Relaxed structures: YAs on Ga2AsSb(001)

The contact is strained to fit the semiconductor's face, in one or more orientations, and the learned potential PET-MAD chose the terminations. DFT then relaxed each cell, with the semiconductor's middle held.

A periodic cell with two interfaces (As36Ga34Sb16Y20), relaxed in r2SCAN:
106
Lattice="8.3514 0 0 0 8.3514 0 -2.0212 -0.0579 39.0583" pbc="T T T"
Ga 2.088 2.088 0
Ga 6.264 2.088 0
Ga 2.088 6.264 0
Ga 6.264 6.264 0
Sb 0 2.088 1.579
Sb 4.176 2.088 1.579
Sb 0 6.264 1.579
Sb 4.176 6.264 1.579
Ga 0 0 3.158
Ga 4.176 0 3.158
Ga 0 4.176 3.158
Ga 4.176 4.176 3.158
As 2.088 0 4.531
As 6.264 0 4.531
As 2.088 4.176 4.531
As 6.264 4.176 4.531
Ga 2.088 2.088 5.925
Ga 6.265 2.088 5.923
Ga 2.089 6.263 5.923
Ga 6.264 6.263 5.925
Sb 0 2.085 7.497
Sb 4.177 2.085 7.496
Sb 0.001 6.26 7.495
Sb 4.176 6.261 7.497
Ga 0.001 -0.004 9.101
Ga 4.178 -0.003 9.102
Ga 0.002 4.173 9.101
Ga 4.177 4.172 9.101
As 2.089 0.167 10.475
As 2.089 4.002 10.475
As 6.265 4.342 10.475
As 6.265 8.177 10.475
Ga 6.27 2.084 11.304
Ga 2.091 6.26 11.304
As -0.105 2.084 13.308
As 4.278 2.084 13.307
As 0.103 6.26 13.307
As 4.071 6.26 13.308
Y 2.087 0.098 13.443
Y 2.086 4.07 13.441
Y 6.262 4.274 13.441
Y 6.262 8.246 13.442
As 2.085 0.036 16.302
Y -0.045 2.083 16.27
Y 4.215 2.084 16.269
As 2.085 4.131 16.299
As 6.26 4.213 16.299
Y 0.04 6.26 16.269
Y 4.131 6.26 16.27
As 6.261 8.307 16.302
Y 2.086 0.002 19.169
Y 6.261 -0.011 19.169
As -0.008 2.082 19.188
As 4.18 2.082 19.188
Y 2.085 4.165 19.163
Y 6.26 4.178 19.163
As 0.004 6.26 19.189
As 4.168 6.26 19.189
Y -0.006 2.092 22.024
Y 4.179 2.092 22.024
Y 0.003 6.25 22.025
Y 4.17 6.25 22.026
As 2.085 -0.003 22.118
As 6.261 -0.008 22.118
As 2.084 4.17 22.094
As 6.26 4.174 22.094
Y 2.074 -0.003 24.882
Y 6.25 -0.003 24.882
Y 2.07 4.17 24.863
Y 6.245 4.171 24.863
As -0.016 2.047 25.032
As 4.16 2.047 25.033
As -0.015 6.294 25.047
As 4.16 6.294 25.047
Ga 0.067 2.876 27.38
Ga 4.242 2.876 27.38
Ga 0.065 5.417 27.382
Ga 4.241 5.417 27.381
Sb 2.156 2.074 28.778
Sb 6.332 2.073 28.777
Sb 2.155 6.185 28.79
Sb 6.331 6.185 28.79
Ga 2.165 -0.044 30.369
Ga 6.341 -0.044 30.369
Ga 2.149 4.124 30.445
Ga 6.325 4.123 30.445
As 0.075 8.301 31.748
As 4.251 8.301 31.748
As 0.063 4.123 31.798
As 4.239 4.123 31.798
Ga 0.067 2.035 33.16
Ga 4.243 2.035 33.16
Ga 0.067 6.211 33.158
Ga 4.243 6.211 33.158
Sb 2.155 2.03 34.732
Sb 6.33 2.03 34.732
Sb 2.155 6.206 34.732
Sb 6.33 6.206 34.732
Ga 2.155 4.118 36.311
Ga 6.33 4.118 36.311
Ga 2.155 8.294 36.311
Ga 6.33 8.294 36.311
As 0.067 4.118 37.684
As 4.242 4.118 37.684
As 0.067 8.294 37.684
As 4.242 8.294 37.684

A periodic cell with two interfaces (As45Ga43Sb20Y25), relaxed in r2SCAN:
133
Lattice="4.1757 8.3514 0 -8.3514 4.1757 0 4.9848 1.6486 39.3254" pbc="T T T"
Ga -2.088 2.088 0
Ga -6.264 6.264 0
Ga -2.088 6.264 0
Ga 2.088 6.264 0
Ga -2.088 10.439 0
Sb 0 2.088 1.579
Sb -4.176 6.264 1.579
Sb 0 6.264 1.579
Sb -4.176 10.439 1.579
Sb 0 10.439 1.579
Ga -4.176 4.176 3.158
Ga 0 4.176 3.158
Ga -4.176 8.351 3.158
Ga 0 8.351 3.158
Ga 4.176 8.351 3.158
As -6.264 4.176 4.531
As -2.088 4.176 4.531
As 2.088 4.176 4.531
As -2.088 8.351 4.531
As 2.088 8.351 4.531
Ga -2.073 2.101 5.931
Ga -6.282 6.25 5.931
Ga -2.115 6.252 5.901
Ga 2.086 6.263 5.892
Ga -2.063 10.45 5.901
Sb -0.016 6.14 7.437
Sb -4.163 10.558 7.438
Sb -4.193 6.273 7.513
Sb 0.013 10.427 7.514
Sb -0.002 2.087 7.563
Ga 0.076 8.222 8.942
Ga -4.257 8.476 8.944
Ga -4.178 4.175 9.128
Ga 0.08 4.151 9.188
Ga 4.088 8.373 9.185
As -2.091 8.348 10.16
As 2.18 4.426 10.51
As 1.989 8.098 10.509
As -2.078 4.088 10.602
As -6.281 4.266 10.599
Ga -2.597 6.358 11.545
Ga -1.584 10.347 11.529
Ga -5.424 6.535 11.598
Ga 1.246 10.169 11.591
Y 2.08 6.258 13.086
As -3.283 10.016 13.645
As -0.912 6.674 13.658
As 1.682 3.286 13.779
As 2.479 9.234 13.776
Y -1.336 3.776 13.871
Y 5.493 8.743 13.855
As -4.184 4.171 14.017
Y -0.394 9.609 14.128
Y -3.8 7.078 14.151
As 2.07 6.261 16.566
As 5.398 8.768 16.742
Y -3.385 10.057 16.731
Y 1.653 3.35 16.766
As -1.246 3.752 16.77
Y -0.826 6.638 16.766
Y 2.499 9.171 16.762
Y -4.186 4.173 16.853
As -3.761 7.118 16.889
As -0.441 9.571 16.855
As 4.991 5.85 19.617
Y 2.071 6.26 19.562
As 1.656 3.338 19.676
Y -1.263 3.75 19.718
As -0.852 6.661 19.673
Y -3.776 7.093 19.737
Y 5.415 8.773 19.673
As 2.5 9.188 19.671
Y -0.428 9.594 19.671
As -0.013 12.52 19.73
As 2.048 6.272 22.421
Y 4.995 5.848 22.492
As -0.406 9.583 22.483
Y 1.637 3.336 22.587
Y -0.88 6.648 22.582
As -3.772 7.076 22.63
As 5.416 8.789 22.601
Y 2.527 9.206 22.578
Y 0.007 12.524 22.621
As -1.264 3.752 22.759
Y 2.092 6.232 25.17
Y -0.448 9.618 25.211
As 4.992 5.843 25.324
Y -3.756 7.169 25.501
Y 5.392 8.69 25.481
As 1.706 3.368 25.576
As -0.075 12.49 25.598
As -0.85 6.741 25.685
As 2.489 9.107 25.68
Y -1.27 3.753 26.109
Ga 2.6 4.666 27.747
Ga 2.8 7.413 27.777
Ga -1.191 8.429 27.795
Ga -0.993 11.183 27.768
Sb 4.854 3.711 28.936
Sb 5.1 7.948 28.938
Sb 0.467 3.82 28.991
Sb 1.156 12.015 28.994
Sb 0.809 7.918 29.375
Ga -3.395 5.743 30.575
Ga 4.983 5.829 30.592
Ga 5.013 10.09 30.574
Ga 0.678 5.73 30.77
Ga 0.941 10.104 30.773
As 2.884 5.799 32.009
As -1.268 10.031 32.008
As 7.072 10.003 31.985
As -1.379 5.848 32.096
As 2.999 9.985 32.098
Ga 2.91 3.727 33.399
Ga 2.907 7.875 33.419
Ga 7.059 7.927 33.399
Ga -1.288 7.955 33.42
Ga 2.897 12.092 33.437
Sb 0.809 3.736 34.999
Sb 4.985 3.736 34.999
Sb 0.809 7.912 34.999
Sb 4.985 7.912 34.999
Sb 0.809 12.088 34.999
Ga -3.367 5.824 36.578
Ga 0.809 5.824 36.578
Ga 4.985 5.824 36.578
Ga 0.809 10 36.578
Ga 4.985 10 36.578
As -1.279 5.824 37.951
As 2.897 5.824 37.951
As -1.279 10 37.951
As 2.897 10 37.951
As 7.073 10 37.951
